Relaxed structures: In3Ga on amorphous ZrO2

The learned potential PET-MAD made the oxide and the electrode by melting and quenching. DFT then relaxed the atoms toward forces of 0.1 eV/Å.

A periodic stack of oxide and electrode (Ga13In37O84Zr42), relaxed in r2SCAN:
176
Lattice="10.5 0 0 0 10.5 0 0 0 27.3437" pbc="T T T"
Zr 6.748 8.55 0.093
Zr 4.141 0.092 0.401
Zr 8.022 1.906 0.367
Zr 3.779 3.481 0.576
O 0.355 5.41 0.634
O 7.22 0.05 0.82
O 7.401 3.877 0.924
O 5.997 6.745 1.091
Zr 9.91 7.01 1.109
O 1.906 2.762 1.185
O 9.787 2.864 1.315
O 5.01 9.032 1.338
O 2.32 10.351 1.322
O 4.716 1.705 1.737
O 8.187 8.35 1.67
O 2.475 7.612 1.752
O 10.392 0.235 1.851
O 4.123 4.922 1.947
Zr 4.341 7.306 2.292
O 7.818 1.749 2.55
O 8.806 5.791 2.464
Zr 8.486 10.119 2.505
Zr 0.872 2.027 2.718
Zr 8.312 3.809 2.815
O 10.425 7.863 3.032
Zr 1.699 9.034 2.977
Zr 5.813 1.435 3.542
O 3.659 8.822 3.696
O 6.738 10.142 3.697
O 10.117 3.225 3.834
O 6.257 3.517 3.753
O 2.549 3.046 3.892
Zr 4.052 4.534 3.942
O 1.447 0.473 3.971
O 5.275 6.392 4.044
O 2.692 5.973 4.214
Zr 9.062 6.772 4.234
O 9.293 10.191 4.435
O 8.285 4.789 4.731
O 4.241 0.908 4.802
O 7.698 7.849 5.223
O 1.511 8.675 5.229
O 6.892 1.565 5.503
O 10.424 6.104 5.506
Zr 3.668 9.509 5.609
O 4.5 3.545 5.686
Zr 7.541 10.134 5.661
Zr 2.846 2.229 5.755
Zr 10.239 3.897 5.797
Zr 5.791 7.11 5.827
Zr 0.418 10.475 5.807
Zr 6.869 3.702 5.896
Zr 1.946 6.449 5.931
O 0.683 2.032 6.015
O 5.684 9.241 6.214
O 3.769 7.453 6.328
O 1.713 4.473 6.391
O 2.457 0.291 6.602
O 6.297 5.459 6.711
O 8.647 3.441 6.859
O 9.171 10.257 6.918
In 4.172 2.487 8.82
In 0.973 8.183 8.831
In 9.29 10.369 9.177
In 7.112 2.059 9.327
In 0.458 5.41 9.928
In 1.726 0.623 10.017
In 8.662 7.574 9.997
In 7.94 4.75 10.466
Ga 2.147 3.363 10.588
In 9.931 2.451 10.709
In 3.394 8.737 10.765
In 6.575 9.823 10.997
In 5.092 4.106 11.199
In 5.829 6.984 11.386
In 4.36 1.271 11.773
In 2.914 5.943 11.876
In 0.652 7.962 11.899
In 7.262 2.091 12.456
In 9.143 10.104 12.592
Ga 8.372 7.285 12.832
In 10.079 4.934 13.021
In 1.692 0.228 13.054
Ga 2.026 3.289 13.275
In 4.6 9.098 13.477
In 6.956 4.848 13.612
In 9.901 2.184 14.036
Ga 4.18 4.54 14.334
Ga 3.292 6.925 14.832
In 0.454 7.218 14.817
In 6.54 0.464 15.06
In 3.924 1.861 15.147
Ga 8.19 8.477 15.149
Ga 10.442 9.94 15.392
Ga 2.649 9.611 15.579
Ga 5.636 8.26 15.93
In 9.669 4.493 16.507
In 6.706 5.333 16.59
In 2.059 3.629 16.867
In 7.419 2.452 17.055
In 10.276 1.599 17.15
Ga 3.997 5.683 17.267
Ga 1.293 6.295 17.339
Ga 9.006 7.06 17.399
Ga 3.451 8.211 17.793
In 8.324 9.835 17.851
In 2.58 0.873 18.033
In 5.376 10.474 17.998
In 0.739 9.004 18.16
In 4.808 3.125 18.381
In 6.323 7.531 18.71
O 0.905 3.683 20.322
O 2.282 6.592 20.362
O 5.235 3.849 20.687
O 3.826 9.595 20.824
O 8.38 2.407 20.857
O 9.703 6.632 20.853
O 7.666 8.887 21.007
Zr 0.769 5.502 21.117
O 10.072 0.352 21.253
Zr 7.885 0.271 21.367
O 6.069 1.14 21.485
Zr 10.301 2.498 21.466
Zr 3.437 7.739 21.462
O 3.165 2.206 21.762
Zr 6.895 3.576 21.766
Zr 4.22 0.536 22.11
Zr 8.377 7.331 22.139
Zr 3.739 4.086 22.154
O 4.581 6.268 22.228
O 9.927 4.223 22.427
O 7.382 5.452 22.354
O 2.048 5.231 22.736
O 1.945 8.394 22.696
Zr 0.524 10.037 22.869
O 9.68 8.59 23.107
O 5.43 3.96 23.27
O 7.863 0.172 23.416
O 10.487 1.651 23.406
O 6.756 7.928 23.432
O 4.513 9.145 23.41
O 2.419 0.214 23.524
O 7.752 2.822 23.629
Zr 5.809 6.286 23.992
O 4.971 1.17 24.066
O 9.034 6.482 24.109
O 3.193 3.505 24.243
Zr 8.982 4.484 24.26
Zr 6.265 9.731 24.456
Zr 2.86 8.608 24.608
O 3.778 6.754 24.706
Zr 9.036 1.231 24.849
Zr 2.765 1.653 24.921
Zr 2.168 5.415 24.85
O 0.052 10.012 24.933
Zr 5.813 2.87 25.016
O 7.042 4.83 25.077
O 1.27 7.345 25.073
O 0.339 4.675 25.163
Zr 9.653 8.038 25.253
O 7.907 9.129 25.668
O 7.064 1.549 25.86
O 6.065 7.09 25.901
O 9.144 3.101 25.953
O 1.205 1.805 26.122
O 2.669 10.027 26.129
O 5.334 9.707 26.229
O 4.107 1.849 26.48
O 5.248 4.121 26.609
O 2.497 4.411 26.632
O 9.414 0.742 26.813
O 8.536 6.729 26.905
Zr 0.479 3.669 27.067
Zr 6.798 5.489 27.081
O 0.044 8.541 27.19
Zr 0.761 10.429 27.154

A periodic stack of oxide and electrode (Ga13In37O84Zr42), relaxed in r2SCAN:
176
Lattice="10.5 0 0 0 10.5 0 0 0 27.2231" pbc="T T T"
O 4.96 10.265 0.044
O 9.289 4.302 0.142
Zr 6.822 6.32 0.135
Zr 8.473 9.434 0.08
O 4.213 3.239 0.207
Zr 1.882 5.634 0.24
Zr 4.003 8.533 0.246
Zr 8.119 2.553 0.308
O 0.812 1.042 0.554
Zr 2.317 2.412 0.813
O 6.24 1.773 0.896
O 5.057 6.764 0.856
O 8.719 0.749 0.989
O 6.961 4.384 1.19
O 2.641 7.256 1.396
O 6.922 9.067 1.365
O 8.328 6.725 1.486
O 0.358 6.207 1.619
O 2.094 4.229 1.72
Zr 5.296 3.535 1.925
O 9.688 9.115 1.875
O 3.754 1.316 1.957
Zr 5.676 0.19 2.221
Zr 9.263 4.992 2.181
O 4.376 9.028 2.33
Zr 10.244 0.723 2.363
O 9.081 2.775 2.407
Zr 0.936 7.905 2.621
O 1.369 2.065 2.906
O 1.379 9.918 2.925
O 4.161 4.9 3.031
Zr 4.321 6.995 3.026
Zr 7.944 8.231 2.982
O 6.395 6.883 3.228
O 5.856 2.277 3.343
O 7.269 10.224 3.49
Zr 2.796 0.715 3.693
O 0.063 4.411 3.762
Zr 2.103 4.058 3.857
O 9.87 7.493 3.932
O 7.995 4.768 3.971
O 2.367 7.313 3.997
O 9.668 0.872 4.381
O 4.645 0.162 4.48
O 3.339 2.599 4.508
Zr 9.066 3.004 4.514
O 7.666 8.235 5.04
Zr 6.697 6.043 5.131
O 4.711 6.897 5.083
Zr 5.322 2.606 5.357
O 7.448 1.975 5.507
Zr 7.683 10.4 5.467
O 2.116 0.261 5.647
O 2.305 4.948 5.656
O 5.79 4.433 5.817
O 0.072 2.702 5.903
Zr 2.794 6.961 6.019
Zr 9.535 7.64 5.957
Zr 0.373 0.78 6.294
O 9.457 9.731 6.412
O 8.279 6.171 6.474
O 0.856 7.301 6.502
Zr 4.343 10.226 6.465
O 6.282 9.95 6.737
O 4.568 1.65 6.92
O 3.416 8.563 7.037
In 1.169 4.23 7.551
In 8.696 4.559 8.168
In 5.721 6.113 9.148
In 1.426 1.584 9.187
In 2.687 6.283 9.435
In 9.738 9.979 9.516
In 6.737 0.289 9.821
Ga 8.901 2.265 9.816
In 6.08 3.205 9.926
Ga 7.551 8.176 9.982
Ga 10.499 7.255 10.084
In 2.172 9.168 10.305
Ga 8.337 5.832 10.509
Ga 4.932 8.607 10.459
In 4.006 1.002 10.733
In 0.344 4.439 10.861
In 3.299 3.789 11.316
Ga 4.513 6.337 11.842
In 0.496 1.472 11.969
In 7.72 1.638 12.419
In 6.834 4.673 12.468
In 9.758 9.162 12.504
Ga 6.901 9.127 12.602
In 1.847 7.087 12.746
Ga 9.37 6.325 13.192
Ga 2.517 10.293 13.405
Ga 4.441 8.357 13.612
In 5.083 0.795 13.788
In 9.467 3.452 13.872
In 6.783 6.915 14.395
In 3.06 3.028 14.486
In 0.203 0.629 14.918
In 7.787 0.068 15.05
In 0.959 5.208 15.089
In 6.046 3.519 15.237
In 3.972 5.818 15.158
Ga 9.602 8.276 15.234
In 1.884 8.18 15.671
Ga 8.22 5.254 16.205
In 3.231 0.472 16.373
In 8.788 2.537 16.806
In 1.308 2.656 17.104
In 7.486 8.148 17.113
In 4.555 8.17 17.097
In 5.976 0.972 17.171
In 10.193 6.629 17.592
In 2.513 5.184 17.908
In 0.855 10.238 18.006
Ga 8.603 0.059 18.183
In 2.173 7.864 19.062
O 8.187 0.284 20.199
Zr 6.57 1.528 20.17
O 7.832 3.044 20.343
O 5.518 6.678 20.605
O 3.112 4.949 20.736
O 5.134 2.78 21.075
O 5.605 0.053 21.345
Zr 4.98 4.882 21.292
O 1.506 7.368 21.25
O 7.826 8.289 21.279
O 0.464 3.331 21.447
O 0.501 10.326 21.42
Zr 5.707 8.419 21.521
Zr 1.334 5.334 21.562
O 9.649 5.513 21.579
Zr 8.899 3.546 21.888
Zr 9.036 9.959 21.854
O 2.921 0.311 22.178
O 7.133 4.98 22.363
Zr 1.849 9.05 22.41
Zr 1.154 1.64 22.54
Zr 8.347 6.727 22.541
O 3.881 8.226 22.517
O 9.392 1.517 22.645
Zr 4.579 1.45 22.754
O 2.912 2.698 22.864
O 9.908 8.273 22.955
O 6.681 2.207 23.104
O 4.671 5.205 23.288
O 6.403 7.722 23.333
O 2.016 5.387 23.412
O 7.813 10.074 23.511
O 1.059 0.108 24.005
O 8.573 3.636 24.022
O 0.809 3.062 24.196
Zr 6.387 4.097 24.206
Zr 3.706 6.886 24.16
O 1.893 7.93 24.187
O 9.197 6.135 24.323
Zr 8.117 1.464 24.388
O 5.13 0.318 24.47
O 4.623 2.949 24.631
Zr 2.713 3.807 24.659
Zr 10.49 7.614 24.846
Zr 6.37 9.167 24.841
Zr 10.044 4.17 25.42
O 4.688 8.058 25.508
O 6.588 5.37 25.656
O 6.861 2.638 25.778
O 3.199 5.671 25.768
O 9.42 2.132 25.926
Zr 1.303 0.124 25.995
O 7.445 0.11 25.955
O 10.108 9.195 26.048
O 2.875 1.458 26.125
O 0.469 6.078 26.079
O 7.478 7.972 26.171
Zr 5.05 1.587 26.292
O 1.529 3.759 26.491
O 2.269 9.116 26.714

A periodic stack of oxide and electrode (Ga13In37O84Zr42), relaxed in r2SCAN:
176
Lattice="10.5 0 0 0 10.5 0 0 0 27.2459" pbc="T T T"
Zr 6.811 5.444 0.316
O 2.462 0.448 0.358
Zr 3.92 7.395 0.433
O 8.461 2.427 0.639
Zr 9.839 4.089 0.604
Zr 8.662 9.194 0.565
O 4.807 9.328 0.567
O 1.028 2.804 0.767
O 2.044 8.319 1.033
Zr 6.369 2.047 1.091
O 10.41 0.054 1.294
O 0.727 5.238 1.403
O 5.266 6.188 1.495
O 9.799 7.88 1.554
O 7.219 8.161 1.615
O 7.643 0.125 1.729
O 3.153 3.922 1.731
O 6.206 3.932 1.684
O 8.277 5.402 1.872
Zr 1.968 10.007 2.18
O 5.083 1.069 2.277
Zr 1.176 6.915 2.371
Zr 5.86 9.567 2.508
Zr 9.32 1.339 2.585
O 9.8 3.339 2.697
O 3.344 7.04 2.656
Zr 1.506 3.408 2.931
Zr 4.272 5.088 2.979
Zr 8.433 7.23 3.066
O 1.224 1.293 3.223
O 7.45 2.112 3.232
O 3.759 9.717 3.354
Zr 7.665 4.135 3.451
O 1.132 8.836 3.597
O 1.977 5.252 3.701
O 10.273 6.668 3.795
O 5.874 8.064 3.941
O 3.55 3.118 4.069
O 5.808 4.355 4.132
Zr 4.33 1.268 4.345
O 6.244 0.062 4.387
O 7.899 5.886 4.515
O 9.393 0.987 4.55
O 8.618 8.614 4.552
Zr 3.738 7.92 4.687
O 4.207 5.975 4.938
O 0.911 3.275 5.046
Zr 0.871 1.157 5.434
Zr 7.484 1.497 5.354
Zr 0.09 8.111 5.357
O 2.796 0.748 5.48
O 8.128 3.474 5.462
O 1.989 7.296 5.608
Zr 1.472 5.167 5.707
Zr 6.818 8.793 5.736
O 5.497 2.19 5.764
Zr 4.78 4.189 5.96
O 0.381 9.847 6.23
O 4.748 8.76 6.292
O 10.219 6.063 6.367
Zr 8.17 5.383 6.502
O 7.513 10.455 6.674
O 2.948 4.494 6.831
O 7.604 7.318 6.837
O 6.252 4.809 7.085
Ga 4.213 9.472 8.099
In 10.235 2.015 8.372
In 2.94 2.093 8.766
In 8.069 10.409 8.973
In 0.412 9.193 9.085
In 6.023 3.759 9.318
Ga 9.014 4.531 9.3
In 8.318 7.304 9.273
Ga 5.505 0.839 9.474
Ga 2.914 7.884 9.647
In 3.358 5.059 9.677
In 5.795 8.2 10.2
Ga 0.948 3.771 10.32
In 0.513 6.46 10.475
Ga 0.962 0.994 10.778
In 8.264 2.334 10.934
In 3.714 1.24 11.699
In 7.594 5.298 11.739
Ga 1.864 9.149 11.765
Ga 3.799 7.195 12.051
In 9.145 8.331 12.067
In 6.567 0.024 12.251
In 4.742 4.161 12.271
In 9.757 0.547 12.955
In 0.932 3.066 12.971
Ga 6.265 7.585 12.994
Ga 10.003 5.819 13.581
Ga 8.768 3.401 13.739
In 2.356 5.562 13.712
In 4.023 9.498 13.745
In 1.057 8.485 14.325
In 3.385 2.061 14.61
In 6.179 3.432 14.853
In 8.373 8.198 15.053
In 7.546 0.7 15.162
In 5.632 6.313 15.491
In 0.019 0.336 15.876
Ga 0.796 2.961 15.884
In 8.619 5.263 16.231
Ga 0.861 5.479 16.31
In 5.592 9.31 16.336
In 3.474 4.393 16.542
In 3.052 7.388 16.485
In 2.764 10.347 16.642
In 5.178 1.667 17.123
In 10.474 7.947 17.21
In 8.614 2.529 17.303
In 7.312 7.486 17.936
In 6.072 4.394 18.021
In 9.131 10.29 18.576
O 2.599 7.876 20.431
O 0.135 10.035 20.454
O 1.198 4.168 20.631
O 7.922 4.551 20.939
Zr 6.164 5.544 20.88
O 4.123 5.702 21.051
O 4.815 9.736 21.121
O 10.23 6.753 21.206
O 8.019 0.481 21.251
Zr 9.929 4.779 21.326
O 6.17 7.482 21.322
Zr 0.914 8.361 21.289
O 3.603 2.154 21.438
Zr 2.987 4.03 21.404
O 9.358 2.646 21.662
Zr 4.016 7.802 21.805
Zr 6.685 9.583 21.948
Zr 10.072 0.742 22.016
Zr 7.371 2.485 22.003
O 5.787 3.978 22.27
O 2.645 9.545 22.428
Zr 4.014 0.57 22.514
O 6.003 0.972 22.713
O 1.107 1.741 22.89
O 0.169 9.413 22.979
O 2.399 7.219 23.193
O 2.458 4.357 23.272
O 10.058 4.672 23.333
O 7.883 8.703 23.389
O 5.276 8.864 23.47
O 4.958 6.261 23.797
O 8.892 0.826 23.87
O 7.459 3.003 23.932
Zr 0.949 3.233 24.173
Zr 6.006 4.494 24.35
O 7.584 5.944 24.264
Zr 2.105 9.032 24.347
Zr 6.468 7.649 24.597
O 3.59 0.153 24.67
Zr 9.371 9.454 24.656
Zr 3.05 5.936 24.764
Zr 9.735 5.964 24.91
O 0.09 7.709 24.881
O 4.178 4.202 25.23
O 1.082 5.053 25.423
O 0.836 10.19 25.384
Zr 8.045 1.942 25.598
O 2.032 2.334 25.645
O 3.224 7.919 25.64
O 9.958 2.792 25.781
O 8.066 8.393 25.983
O 6.772 3.84 26.25
O 9.108 0.243 26.364
O 6.399 0.956 26.445
O 5.795 6.775 26.36
Zr 4.252 0.426 26.553
O 8.906 5.466 26.668
Zr 0.612 1.115 26.763
O 3.111 5.713 26.915
Zr 2.958 3.643 26.98
O 4.452 2.314 27.229
